Relaxed structures from a DFT study of atomic C adsorbed on Si-terminated C54-TiSi2(111)

They can include metastable forms and reference structures, such as a clean host or a free molecule. Learned potentials proposed many of the starting structures, and made any amorphous part.

A slab (CSi48Ti24), relaxed in rev-vdW-DF2 with the first 30 atoms held:
73
Lattice="11.8869 0 0 -3.2621 11.4608 0 0 0 20" pbc="T T F"
Si 0.07 2.651 6
Si 6.014 2.651 6
Si 2.945 6.471 6
Si 8.889 6.471 6
Si -0.123 10.292 6
Si 5.82 10.292 6
Si 3.042 1.896 6.934
Si 8.986 1.896 6.934
Si -0.026 5.716 6.934
Si 5.917 5.716 6.934
Si 2.849 9.536 6.934
Si 8.792 9.536 6.934
Ti 5.072 0.384 7.256
Ti 11.016 0.384 7.256
Ti 2.004 4.204 7.256
Ti 7.947 4.204 7.256
Ti -1.065 8.024 7.256
Ti 4.879 8.024 7.256
Ti -0.968 3.448 8.19
Ti 4.975 3.448 8.19
Ti 1.907 7.269 8.19
Ti 7.85 7.269 8.19
Ti -1.162 11.089 8.19
Ti 4.782 11.089 8.19
Si 1.062 1.936 8.512
Si 7.005 1.936 8.512
Si 3.937 5.757 8.512
Si 9.88 5.757 8.512
Si 0.868 9.577 8.512
Si 6.812 9.577 8.512
Si 9.929 1.231 9.431
Si 4.019 1.208 9.463
Si 0.923 5.025 9.455
Si 6.878 5.025 9.458
Si 3.814 8.839 9.451
Si -2.131 8.853 9.459
Si 8.868 3.458 9.727
Si -0.151 7.273 9.724
Si 5.791 7.26 9.724
Si 2.733 11.076 9.727
Si 8.65 11.092 9.712
Si 2.939 3.456 9.751
Si 5.892 2.694 10.539
Si 2.823 6.491 10.537
Si 8.758 6.548 10.533
Si 5.682 10.326 10.523
Si -0.04 2.753 10.641
Si -0.232 10.33 10.557
Ti 7.941 1.189 11.122
Ti -1.117 5.041 11.055
Ti 4.877 4.997 11.134
Ti 1.814 8.791 11.096
Ti 7.735 8.844 11.119
Ti 2.011 1.161 11.194
Ti 10.844 0.426 11.909
Ti 4.949 0.454 11.887
Ti 1.848 4.234 11.903
Ti 7.865 4.253 11.905
Ti -1.171 8.109 11.914
Ti 4.735 8.06 11.896
Si 9.928 2.771 12.244
Si 0.736 6.524 12.236
Si 6.726 6.559 12.237
Si 3.821 2.755 12.32
Si 3.59 10.363 12.264
Si -2.312 10.311 12.404
C 0.787 0.578 12.887
Si 6.174 2.611 12.891
Si 3.069 6.411 12.897
Si 9.074 6.418 12.888
Si 0.164 10.168 12.902
Si 5.914 10.211 12.885
Si 0.471 2.343 13.152

A slab (CSi48Ti24), relaxed in rev-vdW-DF2 with the first 30 atoms held:
73
Lattice="11.8869 0 0 -3.2621 11.4608 0 0 0 20" pbc="T T F"
Si 0.07 2.651 6
Si 6.014 2.651 6
Si 2.945 6.471 6
Si 8.889 6.471 6
Si -0.123 10.292 6
Si 5.82 10.292 6
Si 3.042 1.896 6.934
Si 8.986 1.896 6.934
Si -0.026 5.716 6.934
Si 5.917 5.716 6.934
Si 2.849 9.536 6.934
Si 8.792 9.536 6.934
Ti 5.072 0.384 7.256
Ti 11.016 0.384 7.256
Ti 2.004 4.204 7.256
Ti 7.947 4.204 7.256
Ti -1.065 8.024 7.256
Ti 4.879 8.024 7.256
Ti -0.968 3.448 8.19
Ti 4.975 3.448 8.19
Ti 1.907 7.269 8.19
Ti 7.85 7.269 8.19
Ti -1.162 11.089 8.19
Ti 4.782 11.089 8.19
Si 1.062 1.936 8.512
Si 7.005 1.936 8.512
Si 3.937 5.757 8.512
Si 9.88 5.757 8.512
Si 0.868 9.577 8.512
Si 6.812 9.577 8.512
Si -2.118 8.839 9.444
Si 3.995 1.211 9.45
Si 9.967 1.189 9.453
Si 0.931 5.014 9.459
Si 6.872 5.021 9.453
Si 3.801 8.847 9.458
Si 2.928 3.447 9.726
Si 8.873 3.444 9.734
Si -0.157 7.242 9.716
Si 5.793 7.268 9.725
Si 2.721 11.083 9.712
Si 8.678 11.076 9.743
Si -0.062 2.68 10.529
Si 2.805 6.521 10.536
Si 8.775 6.478 10.534
Si -0.26 10.344 10.519
Si 5.89 2.761 10.64
Si 5.746 10.297 10.783
Ti 7.91 1.18 11.011
Ti 1.996 1.185 11.137
Ti -1.066 4.986 11.13
Ti 4.833 5.041 11.063
Ti 1.75 8.805 11.081
Ti 7.803 8.767 11.08
Ti 4.993 0.432 11.914
Ti 10.861 0.437 11.912
Ti 1.919 4.229 11.906
Ti 7.801 4.232 11.906
Ti -1.184 8.059 11.891
Ti 4.763 8.075 11.9
Si 4.01 2.76 12.249
Si 0.787 6.534 12.242
Si 3.559 10.237 12.245
Si 9.723 2.725 12.311
Si 6.702 6.55 12.253
Si -2.354 10.356 12.298
Si 0.207 2.597 12.876
Si 3.138 6.404 12.893
Si 9.03 6.416 12.888
Si 0.002 10.242 12.868
C 6.966 0.52 12.965
Si 6.464 2.328 13.101
Si 5.48 11.406 13.276

A slab (CSi48Ti24), relaxed in rev-vdW-DF2 with the first 30 atoms held:
73
Lattice="11.8869 0 0 -3.2621 11.4608 0 0 0 20" pbc="T T F"
Si 0.07 2.651 6
Si 6.014 2.651 6
Si 2.945 6.471 6
Si 8.889 6.471 6
Si -0.123 10.292 6
Si 5.82 10.292 6
Si 3.042 1.896 6.934
Si 8.986 1.896 6.934
Si -0.026 5.716 6.934
Si 5.917 5.716 6.934
Si 2.849 9.536 6.934
Si 8.792 9.536 6.934
Ti 5.072 0.384 7.256
Ti 11.016 0.384 7.256
Ti 2.004 4.204 7.256
Ti 7.947 4.204 7.256
Ti -1.065 8.024 7.256
Ti 4.879 8.024 7.256
Ti -0.968 3.448 8.19
Ti 4.975 3.448 8.19
Ti 1.907 7.269 8.19
Ti 7.85 7.269 8.19
Ti -1.162 11.089 8.19
Ti 4.782 11.089 8.19
Si 1.062 1.936 8.512
Si 7.005 1.936 8.512
Si 3.937 5.757 8.512
Si 9.88 5.757 8.512
Si 0.868 9.577 8.512
Si 6.812 9.577 8.512
Si 9.913 1.224 9.432
Si 3.805 8.856 9.447
Si 3.996 1.208 9.465
Si 0.923 5.016 9.457
Si 6.868 5.034 9.454
Si -2.103 8.861 9.464
Si 2.924 3.459 9.728
Si 8.86 3.467 9.736
Si -0.129 7.261 9.728
Si 5.787 7.28 9.727
Si 2.743 11.1 9.733
Si 8.652 11.077 9.722
Si -0.062 2.675 10.519
Si 5.881 2.717 10.535
Si 2.811 6.511 10.547
Si 8.784 6.508 10.533
Si -0.183 10.357 10.518
Si 5.695 10.355 10.687
Ti 7.913 1.21 11.075
Ti -1.081 4.984 11.137
Ti 4.87 5.019 11.127
Ti 1.804 8.819 11.133
Ti 7.781 8.838 11.097
Ti 1.972 1.155 11.165
Ti 4.966 0.443 11.904
Ti 10.852 0.444 11.898
Ti 1.867 4.251 11.895
Ti 7.787 4.295 11.897
Ti 4.684 8.04 11.907
Ti -1.157 8.077 11.877
Si 3.818 2.742 12.242
Si 3.739 10.427 12.184
Si 9.688 2.733 12.284
Si 0.749 6.54 12.268
Si 6.69 6.6 12.29
Si -2.333 10.347 12.342
Si 6.159 2.616 12.892
Si 0.132 2.664 12.875
Si 3.073 6.373 12.92
Si 9.03 6.469 12.897
Si 0.023 10.246 12.895
C 7.821 10.165 12.95
Si 6.302 9.308 13.265
